Relaxed crystal structures

Na3TaS4 (I-43m), relaxed in r2SCAN+rVV10:
{"group": "I-43m", "cell": {"a": 7.094}, "sites": [["Na", "6b", 0, 0.5, 0.5], ["Ta", "2a", 0, 0, 0], ["S", "8c", 0.1857, 0.1857, 0.1857]]}
